Relaxed structures from a DFT study of an adlayer of CO on Ni-terminated δ-Ni2Si(100) (axes b < a < c)

They can include metastable forms and reference structures, such as a clean host or a free molecule. Learned potentials proposed many of the starting structures, and made any amorphous part.

A slab (C8Ni48O8Si24), relaxed in rev-vdW-DF2 with the first 32 atoms held:
88
Lattice="10.2355 0 0 -0.551 10.2207 0 0 0 22.5" pbc="T T F"
Ni 0.311 1.679 6
Ni 7.85 4.234 6
Ni 5.154 6.789 6
Ni 2.457 9.344 6
Ni 4.737 0.949 6.646
Ni 2.041 3.504 6.646
Ni 9.58 6.059 6.646
Ni 6.883 8.614 6.646
Si 9.008 0.055 6.872
Si 6.311 2.61 6.872
Si 3.615 5.165 6.872
Si 0.918 7.72 6.872
Si 2.542 1.332 7.232
Si -0.155 3.887 7.232
Si 7.384 6.443 7.232
Si 4.687 8.998 7.232
Ni 8.507 2.226 7.459
Ni 5.81 4.782 7.459
Ni 3.114 7.337 7.459
Ni 0.417 9.892 7.459
Ni 6.777 0.401 8.104
Ni 4.081 2.956 8.104
Ni 1.384 5.511 8.104
Ni 8.923 8.067 8.104
Ni 0.762 2.154 8.508
Ni 8.3 4.709 8.508
Ni 5.604 7.264 8.508
Ni 2.907 9.819 8.508
Ni 9.268 0.329 9.154
Ni 6.571 2.884 9.154
Ni 3.874 5.439 9.154
Ni 1.178 7.994 9.154
Si 5.006 1.233 9.296
Si 2.31 3.788 9.297
Si 9.848 6.343 9.297
Si 7.152 8.898 9.296
Si 8.749 2.483 9.739
Si 6.052 5.038 9.739
Si 3.356 7.593 9.739
Si 0.659 10.148 9.739
Ni 2.79 1.595 9.883
Ni 0.093 4.15 9.884
Ni 7.632 6.705 9.883
Ni 4.936 9.26 9.882
Ni 7.248 0.899 10.661
Ni 4.552 3.455 10.661
Ni 1.855 6.01 10.661
Ni 9.394 8.564 10.661
Ni 0.226 1.591 11.097
Ni 7.764 4.145 11.099
Ni 5.067 6.7 11.099
Ni 2.371 9.256 11.097
Ni 4.662 0.869 11.488
Ni 1.965 3.424 11.489
Ni 9.504 5.98 11.49
Ni 6.806 8.534 11.488
Si 2.454 1.239 12.141
Si 9.992 3.795 12.142
Si 7.296 6.349 12.142
Si 4.599 8.904 12.141
Si 8.337 10.149 12.148
Si 6.191 2.484 12.15
Si 3.494 5.04 12.151
Si 0.797 7.595 12.151
Ni 8.443 2.16 12.617
Ni 5.746 4.716 12.618
Ni 3.049 7.272 12.617
Ni 0.353 9.826 12.616
Ni 6.639 0.257 12.976
Ni 3.944 2.812 12.977
Ni 1.247 5.367 12.978
Ni 8.785 7.924 12.977
C 8.638 2.371 14.366
C 5.923 4.945 14.366
C 3.222 7.507 14.365
C 0.537 10.052 14.364
C 6.411 0.04 14.719
C 3.736 2.575 14.72
C 1.041 5.133 14.722
C 8.548 7.72 14.721
O 8.756 2.5 15.503
O 6.026 5.092 15.503
O 3.321 7.658 15.501
O 0.646 10.194 15.5
O 3.591 2.416 15.85
O 5.695 10.119 15.848
O 0.895 4.976 15.851
O 8.377 7.59 15.85

A slab (C8Ni48O8Si24), relaxed in rev-vdW-DF2 with the first 32 atoms held:
88
Lattice="10.2355 0 0 -0.551 10.2207 0 0 0 22.5" pbc="T T F"
Ni 0.311 1.679 6
Ni 7.85 4.234 6
Ni 5.154 6.789 6
Ni 2.457 9.344 6
Ni 4.737 0.949 6.646
Ni 2.041 3.504 6.646
Ni 9.58 6.059 6.646
Ni 6.883 8.614 6.646
Si 9.008 0.055 6.872
Si 6.311 2.61 6.872
Si 3.615 5.165 6.872
Si 0.918 7.72 6.872
Si 2.542 1.332 7.232
Si -0.155 3.887 7.232
Si 7.384 6.443 7.232
Si 4.687 8.998 7.232
Ni 8.507 2.226 7.459
Ni 5.81 4.782 7.459
Ni 3.114 7.337 7.459
Ni 0.417 9.892 7.459
Ni 6.777 0.401 8.104
Ni 4.081 2.956 8.104
Ni 1.384 5.511 8.104
Ni 8.923 8.067 8.104
Ni 0.762 2.154 8.508
Ni 8.3 4.709 8.508
Ni 5.604 7.264 8.508
Ni 2.907 9.819 8.508
Ni 9.268 0.329 9.154
Ni 6.571 2.884 9.154
Ni 3.874 5.439 9.154
Ni 1.178 7.994 9.154
Si 5.002 1.22 9.279
Si 2.304 3.784 9.285
Si 9.844 6.344 9.292
Si 7.164 8.911 9.422
Si 8.771 2.479 9.703
Si 3.366 7.61 9.726
Si 0.65 10.142 9.732
Si 6.041 5.028 9.788
Ni 2.767 1.571 9.868
Ni 0.1 4.163 9.889
Ni 7.635 6.732 9.906
Ni 4.971 9.261 9.929
Ni 4.463 3.366 10.544
Ni 7.265 0.909 10.673
Ni 1.887 6.015 10.66
Ni 9.392 8.594 10.718
Ni 0.261 1.633 11.066
Ni 7.877 4.12 11.052
Ni 5.096 6.816 11.061
Ni 2.381 9.286 11.074
Ni 4.664 0.91 11.475
Ni 1.996 3.446 11.481
Ni 9.569 6.033 11.511
Ni 6.868 8.485 11.816
Si 8.953 0.046 12.082
Si 6.221 2.526 12.119
Si 7.379 6.185 12.106
Si 0.875 7.646 12.094
Si 2.5 1.301 12.156
Si -0.184 3.833 12.16
Ni 5.736 4.703 12.205
Si 3.523 5.08 12.16
Si 4.579 8.991 12.172
Ni 8.492 2.221 12.649
Ni 3.092 7.317 12.646
Ni 0.383 9.886 12.622
Ni 4.015 2.895 12.942
Ni 6.626 0.391 12.998
Ni 1.308 5.394 12.985
Ni 8.849 7.925 13.159
C 7.053 7.963 13.716
C 1.218 0.072 14.328
C 8.687 2.454 14.395
C 3.208 7.583 14.396
C 6.32 0.372 14.749
C 3.962 2.878 14.712
C 1.21 5.028 14.714
O 6.411 7.745 14.677
C 9.518 7.675 14.793
O 1.392 0.358 15.43
O 8.813 2.594 15.53
O 3.231 7.767 15.531
O 1.161 4.746 15.828
O 6.089 0.401 15.874
O 3.928 2.884 15.86
O -0.354 7.542 15.873

A slab (C9Ni48O9Si24), relaxed in rev-vdW-DF2 with the first 32 atoms held:
90
Lattice="10.2355 0 0 -0.551 10.2207 0 0 0 22.5" pbc="T T F"
Ni 0.311 1.679 6
Ni 7.85 4.234 6
Ni 5.154 6.789 6
Ni 2.457 9.344 6
Ni 4.737 0.949 6.646
Ni 2.041 3.504 6.646
Ni 9.58 6.059 6.646
Ni 6.883 8.614 6.646
Si 9.008 0.055 6.872
Si 6.311 2.61 6.872
Si 3.615 5.165 6.872
Si 0.918 7.72 6.872
Si 2.542 1.332 7.232
Si -0.155 3.887 7.232
Si 7.384 6.443 7.232
Si 4.687 8.998 7.232
Ni 8.507 2.226 7.459
Ni 5.81 4.782 7.459
Ni 3.114 7.337 7.459
Ni 0.417 9.892 7.459
Ni 6.777 0.401 8.104
Ni 4.081 2.956 8.104
Ni 1.384 5.511 8.104
Ni 8.923 8.067 8.104
Ni 0.762 2.154 8.508
Ni 8.3 4.709 8.508
Ni 5.604 7.264 8.508
Ni 2.907 9.819 8.508
Ni 9.268 0.329 9.154
Ni 6.571 2.884 9.154
Ni 3.874 5.439 9.154
Ni 1.178 7.994 9.154
Si 5.004 1.234 9.276
Si 2.306 3.791 9.295
Si 7.153 8.886 9.272
Si 9.86 6.356 9.411
Si 8.755 2.49 9.726
Si 6.067 5.046 9.733
Si 3.357 7.596 9.728
Si 0.673 10.149 9.707
Ni 2.792 1.604 9.881
Ni 0.094 4.181 9.902
Ni 7.667 6.695 9.929
Ni 4.937 9.262 9.861
Ni 7.242 0.904 10.649
Ni 4.564 3.456 10.656
Ni 1.847 6.026 10.706
Ni 9.401 8.562 10.665
Ni 0.243 1.55 11.063
Ni 7.783 4.152 11.088
Ni 5.061 6.709 11.091
Ni 2.392 9.288 11.076
Ni 4.681 0.879 11.465
Ni 1.997 3.442 11.507
Ni 6.792 8.562 11.459
Ni 9.528 5.919 11.807
Si 2.482 1.257 12.143
Si 6.209 2.503 12.134
Si 10.031 3.622 12.079
Si 3.543 5.063 12.093
Si 0.843 7.692 12.056
Si 4.599 8.919 12.118
Si 8.343 10.172 12.094
Si 7.25 6.408 12.163
Ni 8.436 2.133 12.62
Ni 5.765 4.732 12.634
Ni 3.043 7.296 12.621
Ni 0.374 9.865 12.632
Ni 6.633 0.262 12.968
Ni 3.988 2.806 12.974
Ni 8.74 8.047 12.988
Ni 1.271 5.318 13.139
C 9.72 5.461 13.708
C 3.253 7.677 14.345
C 8.653 2.244 14.377
C 5.908 4.949 14.389
C 0.57 10.102 14.378
C 6.397 0.056 14.711
C 3.894 2.419 14.699
O 9.09 5.259 14.682
C 8.427 8.068 14.739
C 1.92 5.017 14.774
O 1.245 0.031 15.512
O 8.801 2.269 15.517
O 5.958 5.094 15.528
O 3.365 7.952 15.457
O 3.847 2.124 15.809
O 5.686 10.149 15.842
O 2.263 4.855 15.856
O 8.2 8.123 15.863

A slab (C9Ni48O9Si24), relaxed in rev-vdW-DF2 with the first 32 atoms held:
90
Lattice="10.2355 0 0 -0.551 10.2207 0 0 0 22.5" pbc="T T F"
Ni 0.311 1.679 6
Ni 7.85 4.234 6
Ni 5.154 6.789 6
Ni 2.457 9.344 6
Ni 4.737 0.949 6.646
Ni 2.041 3.504 6.646
Ni 9.58 6.059 6.646
Ni 6.883 8.614 6.646
Si 9.008 0.055 6.872
Si 6.311 2.61 6.872
Si 3.615 5.165 6.872
Si 0.918 7.72 6.872
Si 2.542 1.332 7.232
Si -0.155 3.887 7.232
Si 7.384 6.443 7.232
Si 4.687 8.998 7.232
Ni 8.507 2.226 7.459
Ni 5.81 4.782 7.459
Ni 3.114 7.337 7.459
Ni 0.417 9.892 7.459
Ni 6.777 0.401 8.104
Ni 4.081 2.956 8.104
Ni 1.384 5.511 8.104
Ni 8.923 8.067 8.104
Ni 0.762 2.154 8.508
Ni 8.3 4.709 8.508
Ni 5.604 7.264 8.508
Ni 2.907 9.819 8.508
Ni 9.268 0.329 9.154
Ni 6.571 2.884 9.154
Ni 3.874 5.439 9.154
Ni 1.178 7.994 9.154
Si 2.31 3.776 9.273
Si 9.846 6.344 9.277
Si 7.148 8.901 9.295
Si 5.018 1.246 9.41
Si 8.75 2.486 9.728
Si 6.066 5.038 9.707
Si 3.361 7.6 9.727
Si 0.673 10.156 9.732
Ni 2.824 1.585 9.929
Ni 0.094 4.152 9.861
Ni 7.634 6.714 9.881
Ni 4.936 9.291 9.902
Ni 1.848 6.014 10.649
Ni 7.24 0.914 10.706
Ni 4.559 3.451 10.665
Ni 9.406 8.566 10.656
Ni 0.217 1.598 11.091
Ni 7.785 4.175 11.077
Ni 5.085 6.659 11.063
Ni 2.388 9.26 11.088
Ni 1.948 3.451 11.459
Ni 9.522 5.989 11.465
Ni 6.837 8.552 11.507
Ni 4.681 0.809 11.806
Si 6.236 2.58 12.057
Si 9.99 3.807 12.118
Si 3.5 5.061 12.093
Si 7.322 6.366 12.143
Si 0.815 7.612 12.136
Si 4.636 8.731 12.079
Si 8.383 10.171 12.094
Si 2.404 1.298 12.163
Ni 8.435 2.183 12.624
Ni 5.767 4.753 12.632
Ni 3.042 7.242 12.62
Ni 0.37 9.841 12.635
Ni 3.895 2.936 12.988
Ni 1.238 5.371 12.968
Ni 8.829 7.915 12.974
Ni 6.659 0.207 13.138
C 4.868 0.352 13.704
C 8.655 2.547 14.35
C 5.971 4.981 14.379
C 3.264 7.35 14.377
C 0.508 10.063 14.39
O 4.24 0.148 14.678
C 3.581 2.958 14.738
C 1 5.165 14.711
C 8.738 7.528 14.699
C 6.746 10.115 14.775
O 8.775 2.809 15.463
O 6.1 5.126 15.512
O 3.418 7.373 15.516
O 0.553 10.211 15.529
O 0.837 5.037 15.841
O 8.693 7.234 15.81
O 3.35 3.013 15.862
O 7.078 9.943 15.859

A slab (C9Ni48O9Si24), relaxed in rev-vdW-DF2 with the first 32 atoms held:
90
Lattice="10.2355 0 0 -0.551 10.2207 0 0 0 22.5" pbc="T T F"
Ni 0.311 1.679 6
Ni 7.85 4.234 6
Ni 5.154 6.789 6
Ni 2.457 9.344 6
Ni 4.737 0.949 6.646
Ni 2.041 3.504 6.646
Ni 9.58 6.059 6.646
Ni 6.883 8.614 6.646
Si 9.008 0.055 6.872
Si 6.311 2.61 6.872
Si 3.615 5.165 6.872
Si 0.918 7.72 6.872
Si 2.542 1.332 7.232
Si -0.155 3.887 7.232
Si 7.384 6.443 7.232
Si 4.687 8.998 7.232
Ni 8.507 2.226 7.459
Ni 5.81 4.782 7.459
Ni 3.114 7.337 7.459
Ni 0.417 9.892 7.459
Ni 6.777 0.401 8.104
Ni 4.081 2.956 8.104
Ni 1.384 5.511 8.104
Ni 8.923 8.067 8.104
Ni 0.762 2.154 8.508
Ni 8.3 4.709 8.508
Ni 5.604 7.264 8.508
Ni 2.907 9.819 8.508
Ni 9.268 0.329 9.154
Ni 6.571 2.884 9.154
Ni 3.874 5.439 9.154
Ni 1.178 7.994 9.154
Si 5.005 1.228 9.299
Si 2.308 3.793 9.311
Si 9.857 6.346 9.311
Si 7.15 8.896 9.28
Si 8.752 2.484 9.731
Si 3.359 7.604 9.689
Si 0.675 10.143 9.743
Si 6.048 5.054 9.759
Ni 2.786 1.607 9.888
Ni 0.103 4.161 9.869
Ni 7.644 6.703 9.882
Ni 4.931 9.25 9.884
Ni 7.236 0.894 10.642
Ni 4.569 3.405 10.637
Ni 9.392 8.556 10.649
Ni 1.884 6.065 10.735
Ni 0.251 1.604 11.065
Ni 7.793 4.162 11.074
Ni 2.359 9.169 11.146
Ni 4.953 6.712 11.189
Ni 4.644 0.822 11.49
Ni 1.961 3.464 11.534
Ni 9.54 5.983 11.522
Ni 6.798 8.517 11.465
Si 3.554 5.026 12.044
Si 2.452 1.229 12.138
Si 6.188 2.452 12.136
Si 9.994 3.778 12.098
Si 7.294 6.347 12.136
Si 4.61 8.878 12.149
Si 8.333 10.154 12.087
Si 0.79 7.635 12.158
Ni 8.449 2.16 12.59
Ni 5.785 4.682 12.603
Ni 0.328 9.859 12.624
Ni 6.655 0.242 12.962
Ni 3.96 2.79 12.955
Ni 3.033 7.279 13.005
Ni 8.757 7.95 12.967
Ni 1.26 5.398 13.164
C 6.083 4.807 14.35
C 2.76 5.812 14.261
C 8.626 2.265 14.351
C 3.134 8.409 14.387
C 0.358 10.192 14.365
C 0.204 5.16 14.568
C 6.519 0.065 14.72
C 3.768 2.504 14.694
C 8.449 7.843 14.707
O 3.179 5.553 15.326
O 3.137 9.058 15.335
O 0.894 0.187 15.495
O 8.726 2.291 15.496
O 6.304 4.852 15.477
O 9.798 5.056 15.515
O 3.626 2.293 15.814
O 8.207 7.8 15.831
O 5.904 10.186 15.862

A slab (C9Ni48O9Si24), relaxed in rev-vdW-DF2 with the first 32 atoms held:
90
Lattice="10.2355 0 0 -0.551 10.2207 0 0 0 22.5" pbc="T T F"
Ni 0.311 1.679 6
Ni 7.85 4.234 6
Ni 5.154 6.789 6
Ni 2.457 9.344 6
Ni 4.737 0.949 6.646
Ni 2.041 3.504 6.646
Ni 9.58 6.059 6.646
Ni 6.883 8.614 6.646
Si 9.008 0.055 6.872
Si 6.311 2.61 6.872
Si 3.615 5.165 6.872
Si 0.918 7.72 6.872
Si 2.542 1.332 7.232
Si -0.155 3.887 7.232
Si 7.384 6.443 7.232
Si 4.687 8.998 7.232
Ni 8.507 2.226 7.459
Ni 5.81 4.782 7.459
Ni 3.114 7.337 7.459
Ni 0.417 9.892 7.459
Ni 6.777 0.401 8.104
Ni 4.081 2.956 8.104
Ni 1.384 5.511 8.104
Ni 8.923 8.067 8.104
Ni 0.762 2.154 8.508
Ni 8.3 4.709 8.508
Ni 5.604 7.264 8.508
Ni 2.907 9.819 8.508
Ni 9.268 0.329 9.154
Ni 6.571 2.884 9.154
Ni 3.874 5.439 9.154
Ni 1.178 7.994 9.154
Si 5.004 1.234 9.277
Si 2.306 3.791 9.295
Si 7.153 8.886 9.272
Si 9.861 6.357 9.411
Si 8.755 2.49 9.726
Si 6.068 5.046 9.733
Si 3.358 7.597 9.728
Si 0.674 10.149 9.708
Ni 2.793 1.604 9.882
Ni 0.095 4.182 9.902
Ni 7.667 6.696 9.93
Ni 4.938 9.264 9.862
Ni 7.244 0.907 10.65
Ni 4.567 3.457 10.656
Ni 1.849 6.027 10.706
Ni 9.403 8.562 10.665
Ni 0.247 1.553 11.061
Ni 7.787 4.154 11.087
Ni 5.066 6.713 11.086
Ni 2.398 9.29 11.073
Ni 4.685 0.883 11.467
Ni 2.001 3.446 11.508
Ni 6.796 8.567 11.461
Ni 9.53 5.923 11.808
Si 2.487 1.264 12.146
Si 6.213 2.506 12.138
Si 10.036 3.626 12.079
Si 3.548 5.066 12.091
Si 0.849 7.695 12.055
Si 4.604 8.925 12.119
Si 8.348 10.176 12.094
Si 7.255 6.415 12.165
Ni 8.442 2.137 12.621
Ni 5.771 4.738 12.633
Ni 3.05 7.299 12.619
Ni 0.382 9.869 12.63
Ni 6.639 0.267 12.97
Ni 3.995 2.813 12.976
Ni 8.746 8.053 12.99
Ni 1.275 5.325 13.139
C 9.723 5.467 13.708
C 3.289 7.669 14.341
C 8.685 2.242 14.375
C 5.917 4.978 14.385
C 0.615 10.093 14.374
C 6.42 0.065 14.716
C 3.924 2.441 14.706
O 9.095 5.264 14.683
C 8.454 8.082 14.744
C 1.926 5.028 14.774
O 1.327 0.009 15.505
O 8.857 2.259 15.512
O 5.968 5.143 15.521
O 3.43 7.933 15.452
O 3.901 2.161 15.821
O 5.727 10.162 15.85
O 2.271 4.867 15.856
O 8.243 8.145 15.871

A slab (C10Ni48O10Si24), relaxed in rev-vdW-DF2 with the first 32 atoms held:
92
Lattice="10.2355 0 0 -0.551 10.2207 0 0 0 22.5" pbc="T T F"
Ni 0.311 1.679 6
Ni 7.85 4.234 6
Ni 5.154 6.789 6
Ni 2.457 9.344 6
Ni 4.737 0.949 6.646
Ni 2.041 3.504 6.646
Ni 9.58 6.059 6.646
Ni 6.883 8.614 6.646
Si 9.008 0.055 6.872
Si 6.311 2.61 6.872
Si 3.615 5.165 6.872
Si 0.918 7.72 6.872
Si 2.542 1.332 7.232
Si -0.155 3.887 7.232
Si 7.384 6.443 7.232
Si 4.687 8.998 7.232
Ni 8.507 2.226 7.459
Ni 5.81 4.782 7.459
Ni 3.114 7.337 7.459
Ni 0.417 9.892 7.459
Ni 6.777 0.401 8.104
Ni 4.081 2.956 8.104
Ni 1.384 5.511 8.104
Ni 8.923 8.067 8.104
Ni 0.762 2.154 8.508
Ni 8.3 4.709 8.508
Ni 5.604 7.264 8.508
Ni 2.907 9.819 8.508
Ni 9.268 0.329 9.154
Ni 6.571 2.884 9.154
Ni 3.874 5.439 9.154
Ni 1.178 7.994 9.154
Si 5.003 1.229 9.293
Si 9.853 6.335 9.283
Si 7.147 8.896 9.261
Si 2.317 3.803 9.397
Si 8.764 2.49 9.726
Si 6.049 5.052 9.741
Si 3.366 7.601 9.669
Si 0.68 10.148 9.737
Ni 2.79 1.633 9.894
Ni 0.132 4.15 9.897
Ni 7.642 6.704 9.862
Ni 4.933 9.258 9.881
Ni 7.246 0.897 10.638
Ni 9.381 8.561 10.635
Ni 4.569 3.404 10.677
Ni 1.855 6.036 10.714
Ni 0.272 1.617 11.066
Ni 7.766 4.155 11.074
Ni 5.017 6.766 11.144
Ni 2.38 9.121 11.13
Ni 6.826 8.533 11.446
Ni 4.678 0.843 11.503
Ni 9.514 5.997 11.486
Ni 1.984 3.425 11.822
Si 3.596 5.119 11.893
Si 2.486 1.054 12.064
Si 6.234 2.479 12.091
Si 9.942 3.815 12.1
Si 7.291 6.356 12.112
Si 0.787 7.653 12.1
Si 4.636 8.9 12.145
Si 8.348 10.17 12.075
Ni 8.459 2.166 12.616
Ni 5.757 4.714 12.603
Ni 0.313 9.829 12.619
Ni 6.693 0.237 12.959
Ni 3.06 7.279 12.992
Ni 8.755 7.939 12.961
Ni 3.971 2.729 13.109
Ni 1.16 5.553 13.166
C 2.193 2.922 13.696
C 6.071 4.99 14.336
C 2.679 5.876 14.268
C 3.192 8.44 14.347
C 8.612 2.259 14.383
C 0.315 10.054 14.38
C 0.109 5.25 14.567
O 1.578 2.744 14.684
C 8.457 7.805 14.701
C 6.1 10.115 14.696
C 4.589 2.409 14.752
O 3.104 5.551 15.312
O 3.183 9.118 15.275
O 6.299 5.164 15.449
O 8.661 2.281 15.531
O 9.72 5.081 15.514
O 0.271 10.162 15.524
O 4.895 2.224 15.841
O 8.251 7.727 15.829
O 6.093 9.867 15.818

A slab (C10Ni48O10Si24), relaxed in rev-vdW-DF2 with the first 32 atoms held:
92
Lattice="10.2355 0 0 -0.551 10.2207 0 0 0 22.5" pbc="T T F"
Ni 0.311 1.679 6
Ni 7.85 4.234 6
Ni 5.154 6.789 6
Ni 2.457 9.344 6
Ni 4.737 0.949 6.646
Ni 2.041 3.504 6.646
Ni 9.58 6.059 6.646
Ni 6.883 8.614 6.646
Si 9.008 0.055 6.872
Si 6.311 2.61 6.872
Si 3.615 5.165 6.872
Si 0.918 7.72 6.872
Si 2.542 1.332 7.232
Si -0.155 3.887 7.232
Si 7.384 6.443 7.232
Si 4.687 8.998 7.232
Ni 8.507 2.226 7.459
Ni 5.81 4.782 7.459
Ni 3.114 7.337 7.459
Ni 0.417 9.892 7.459
Ni 6.777 0.401 8.104
Ni 4.081 2.956 8.104
Ni 1.384 5.511 8.104
Ni 8.923 8.067 8.104
Ni 0.762 2.154 8.508
Ni 8.3 4.709 8.508
Ni 5.604 7.264 8.508
Ni 2.907 9.819 8.508
Ni 9.268 0.329 9.154
Ni 6.571 2.884 9.154
Ni 3.874 5.439 9.154
Ni 1.178 7.994 9.154
Si 5.003 1.229 9.293
Si 9.852 6.336 9.283
Si 7.147 8.897 9.262
Si 2.317 3.803 9.396
Si 8.765 2.49 9.726
Si 6.05 5.053 9.741
Si 3.367 7.602 9.669
Si 0.68 10.148 9.737
Ni 2.79 1.633 9.895
Ni 0.131 4.151 9.897
Ni 7.642 6.706 9.863
Ni 4.934 9.259 9.882
Ni 7.248 0.899 10.639
Ni 9.382 8.563 10.637
Ni 4.571 3.405 10.677
Ni 1.855 6.037 10.713
Ni 0.275 1.619 11.066
Ni 7.771 4.159 11.071
Ni 5.022 6.77 11.141
Ni 2.384 9.125 11.128
Ni 6.829 8.539 11.448
Ni 4.68 0.847 11.504
Ni 9.516 6.003 11.488
Ni 1.985 3.43 11.821
Si 3.6 5.123 11.889
Si 2.49 1.058 12.066
Si 6.238 2.483 12.092
Si 9.946 3.822 12.101
Si 7.295 6.363 12.113
Si 0.791 7.657 12.101
Si 4.641 8.906 12.148
Si 8.352 10.175 12.079
Ni 8.464 2.174 12.617
Ni 5.762 4.718 12.6
Ni 0.318 9.833 12.621
Ni 6.697 0.246 12.962
Ni 3.069 7.282 12.991
Ni 8.758 7.945 12.963
Ni 3.973 2.737 13.108
Ni 1.164 5.559 13.168
C 2.193 2.928 13.694
C 6.092 4.992 14.33
C 2.693 5.875 14.262
C 8.623 2.287 14.382
C 3.213 8.434 14.351
C 0.333 10.056 14.383
C 0.125 5.277 14.581
O 1.578 2.751 14.682
C 8.451 7.826 14.703
C 6.107 10.155 14.704
C 4.586 2.433 14.756
O 3.121 5.545 15.302
O 3.214 9.103 15.286
O 6.335 5.163 15.441
O 8.675 2.327 15.529
O 9.746 5.123 15.538
O 0.3 10.162 15.527
O 4.887 2.262 15.848
O 8.235 7.763 15.83
O 6.107 9.938 15.832

A slab (C10Ni48O10Si24), relaxed in rev-vdW-DF2 with the first 32 atoms held:
92
Lattice="10.2355 0 0 -0.551 10.2207 0 0 0 22.5" pbc="T T F"
Ni 0.311 1.679 6
Ni 7.85 4.234 6
Ni 5.154 6.789 6
Ni 2.457 9.344 6
Ni 4.737 0.949 6.646
Ni 2.041 3.504 6.646
Ni 9.58 6.059 6.646
Ni 6.883 8.614 6.646
Si 9.008 0.055 6.872
Si 6.311 2.61 6.872
Si 3.615 5.165 6.872
Si 0.918 7.72 6.872
Si 2.542 1.332 7.232
Si -0.155 3.887 7.232
Si 7.384 6.443 7.232
Si 4.687 8.998 7.232
Ni 8.507 2.226 7.459
Ni 5.81 4.782 7.459
Ni 3.114 7.337 7.459
Ni 0.417 9.892 7.459
Ni 6.777 0.401 8.104
Ni 4.081 2.956 8.104
Ni 1.384 5.511 8.104
Ni 8.923 8.067 8.104
Ni 0.762 2.154 8.508
Ni 8.3 4.709 8.508
Ni 5.604 7.264 8.508
Ni 2.907 9.819 8.508
Ni 9.268 0.329 9.154
Ni 6.571 2.884 9.154
Ni 3.874 5.439 9.154
Ni 1.178 7.994 9.154
Si 2.31 3.777 9.262
Si 9.844 6.35 9.287
Si 5.022 1.241 9.404
Si 7.165 8.918 9.403
Si 8.766 2.487 9.7
Si 6.066 5.045 9.701
Si 3.368 7.603 9.719
Si 0.67 10.159 9.716
Ni 2.828 1.583 9.912
Ni 0.099 4.167 9.858
Ni 7.634 6.746 9.892
Ni 4.969 9.287 9.909
Ni 7.262 0.903 10.704
Ni 4.552 3.445 10.657
Ni 1.853 6.015 10.653
Ni 9.389 8.589 10.709
Ni 7.806 4.144 11.026
Ni 0.248 1.625 11.061
Ni 5.093 6.659 11.072
Ni 2.346 9.256 11.092
Ni 1.972 3.449 11.448
Ni 9.527 6.022 11.5
Ni 4.673 0.785 11.789
Ni 6.798 8.538 11.81
Si 8.97 0.048 12.032
Si 6.249 2.583 12.005
Si 4.518 8.732 12.028
Si 2.41 1.295 12.142
Si -0.206 3.845 12.109
Si 3.507 5.054 12.101
Si 7.334 6.208 12.07
Si 0.827 7.627 12.111
Ni 8.488 2.254 12.622
Ni 5.754 4.709 12.616
Ni 3.02 7.222 12.655
Ni 0.351 9.865 12.652
Ni 3.9 2.905 12.987
Ni 1.269 5.366 12.974
Ni 8.775 7.901 13.136
Ni 6.665 0.504 13.183
C 4.883 0.307 13.699
C 6.973 8.003 13.681
C 8.778 2.767 14.3
C 1.084 0.073 14.37
C 6.002 4.823 14.368
C 3.238 7.333 14.417
O 6.326 7.79 14.644
O 4.249 0.035 14.653
C 3.647 2.879 14.747
C 1.165 5.057 14.713
C 7.314 0.403 14.842
C 9.413 7.636 14.781
O 8.933 3.133 15.38
O 1.139 0.402 15.471
O 6.178 4.847 15.504
O 3.336 7.345 15.561
O 1.126 4.859 15.844
O 7.674 0.35 15.93
O 3.483 2.881 15.883
O 9.747 7.5 15.87

A slab (C10Ni48O10Si24), relaxed in rev-vdW-DF2 with the first 32 atoms held:
92
Lattice="10.2355 0 0 -0.551 10.2207 0 0 0 22.5" pbc="T T F"
Ni 0.311 1.679 6
Ni 7.85 4.234 6
Ni 5.154 6.789 6
Ni 2.457 9.344 6
Ni 4.737 0.949 6.646
Ni 2.041 3.504 6.646
Ni 9.58 6.059 6.646
Ni 6.883 8.614 6.646
Si 9.008 0.055 6.872
Si 6.311 2.61 6.872
Si 3.615 5.165 6.872
Si 0.918 7.72 6.872
Si 2.542 1.332 7.232
Si -0.155 3.887 7.232
Si 7.384 6.443 7.232
Si 4.687 8.998 7.232
Ni 8.507 2.226 7.459
Ni 5.81 4.782 7.459
Ni 3.114 7.337 7.459
Ni 0.417 9.892 7.459
Ni 6.777 0.401 8.104
Ni 4.081 2.956 8.104
Ni 1.384 5.511 8.104
Ni 8.923 8.067 8.104
Ni 0.762 2.154 8.508
Ni 8.3 4.709 8.508
Ni 5.604 7.264 8.508
Ni 2.907 9.819 8.508
Ni 9.268 0.329 9.154
Ni 6.571 2.884 9.154
Ni 3.874 5.439 9.154
Ni 1.178 7.994 9.154
Si 5.006 1.222 9.263
Si 2.305 3.795 9.288
Si 9.861 6.363 9.402
Si 7.167 8.906 9.402
Si 8.763 2.489 9.701
Si 6.064 5.047 9.719
Si 3.365 7.603 9.716
Si 0.675 10.152 9.7
Ni 2.795 1.611 9.858
Ni 0.095 4.191 9.892
Ni 7.665 6.731 9.908
Ni 4.973 9.249 9.912
Ni 7.247 0.889 10.657
Ni 4.547 3.459 10.653
Ni 1.849 6.033 10.709
Ni 9.407 8.567 10.704
Ni 0.265 1.587 11.027
Ni 7.788 4.102 11.072
Ni 5.04 6.698 11.093
Ni 2.391 9.289 11.062
Ni 4.666 0.892 11.448
Ni 1.985 3.466 11.499
Ni 9.492 5.982 11.809
Ni 6.816 8.449 11.787
Si 8.943 0.025 12.006
Si 7.21 6.174 12.026
Si 0.878 7.711 12.033
Si 2.487 1.287 12.11
Si 6.201 2.496 12.101
Si 10.028 3.65 12.071
Si 3.521 5.07 12.113
Si 4.552 8.957 12.141
Ni 8.447 2.151 12.616
Ni 0.395 9.917 12.624
Ni 5.714 4.663 12.654
Ni 3.045 7.307 12.653
Ni 6.593 0.346 12.987
Ni 3.962 2.808 12.973
Ni 1.231 5.343 13.136
Ni 8.805 8.167 13.184
C 9.662 5.446 13.677
C 7.021 7.968 13.694
C 1.23 0.203 14.304
C 8.683 2.265 14.37
C 5.932 4.769 14.417
C 3.223 7.73 14.373
O 9.015 5.231 14.64
O 6.386 7.694 14.648
C 6.325 0.314 14.744
C 3.847 2.5 14.712
C 1.86 5.075 14.785
C 9.447 8.061 14.846
O 1.381 0.563 15.387
O 8.848 2.289 15.508
O 3.275 8.053 15.475
O 6.029 4.774 15.56
O 3.799 2.303 15.843
O 6.148 0.31 15.879
O 2.185 4.937 15.876
O 9.802 8.005 15.935
